Relaxed crystal structures

Na5Mn2(CO3)2(PO4)2 (P-1), relaxed in r2SCAN+U:
{"group": "P-1", "cell": {"a": 5.138, "b": 8.981, "c": 13.145, "alpha": 89.23, "beta": 89.87, "gamma": 90.17}, "sites": [["Na", "2i", 0.2323, 0.2287, 0.0051], ["Na", "2i", 0.2442, 0.922, 0.3698], ["Na", "2i", 0.2398, 0.248, 0.2468], ["Na", "2i", 0.2364, 0.2483, 0.7531], ["Na", "2i", 0.2462, 0.255, 0.5017], ["Mn", "2i", 0.2218, 0.6392, 0.6246], ["Mn", "2i", 0.2286, 0.6429, 0.122], ["C", "2i", 0.2616, 0.9366, 0.6242], ["C", "2i", 0.2853, 0.9243, 0.1264], ["P", "2i", 0.3048, 0.5757, 0.8775], ["P", "2i", 0.3024, 0.5844, 0.3712], ["O", "2i", 0.0359, 0.8736, 0.6221], ["O", "2i", 0.073, 0.8404, 0.1209], ["O", "2i", 0.1743, 0.4221, 0.882], ["O", "2i", 0.1821, 0.4281, 0.3733], ["O", "2i", 0.2102, 0.6802, 0.4605], ["O", "2i", 0.2217, 0.6725, 0.2734], ["O", "2i", 0.2235, 0.6666, 0.7845], ["O", "2i", 0.2452, 0.6661, 0.9735], ["O", "2i", 0.2652, 0.062, 0.135], ["O", "2i", 0.2818, 0.0788, 0.6267], ["O", "2i", 0.3911, 0.449, 0.1272], ["O", "2i", 0.3978, 0.4281, 0.6263], ["O", "2i", 0.4668, 0.854, 0.6218], ["O", "2i", 0.4976, 0.8507, 0.1249]]}

CaMnP2O7 (P-1), relaxed in r2SCAN+U:
{"group": "P-1", "cell": {"a": 6.548, "b": 6.644, "c": 6.606, "alpha": 65.94, "beta": 83.15, "gamma": 87.22}, "sites": [["Ca", "2i", 0.1298, 0.3147, 0.2358], ["Mn", "2i", 0.3497, 0.7332, 0.3951], ["P", "2i", 0.1459, 0.2405, 0.7357], ["P", "2i", 0.3675, 0.8183, 0.864], ["O", "2i", 0.0199, 0.8087, 0.3822], ["O", "2i", 0.0672, 0.3573, 0.8821], ["O", "2i", 0.2366, 0.0162, 0.9017], ["O", "2i", 0.2537, 0.7588, 0.7098], ["O", "2i", 0.322, 0.3612, 0.5554], ["O", "2i", 0.3673, 0.6439, 0.1006], ["O", "2i", 0.4192, 0.0862, 0.2425]]}

K4MnO4 (P-1), relaxed in r2SCAN+U:
{"group": "P-1", "cell": {"a": 6.235, "b": 6.423, "c": 9.388, "alpha": 78.28, "beta": 71.43, "gamma": 67.14}, "sites": [["K", "2i", 0.0091, 0.2797, 0.4386], ["K", "2i", 0.0839, 0.7552, 0.156], ["K", "2i", 0.2675, 0.2466, 0.0353], ["K", "2i", 0.4666, 0.2204, 0.6241], ["Mn", "2i", 0.3435, 0.7326, 0.7515], ["O", "2i", 0.1755, 0.5432, 0.8069], ["O", "2i", 0.1999, 0.96, 0.6304], ["O", "2i", 0.3282, 0.9029, 0.8883], ["O", "2i", 0.3673, 0.4561, 0.3434]]}
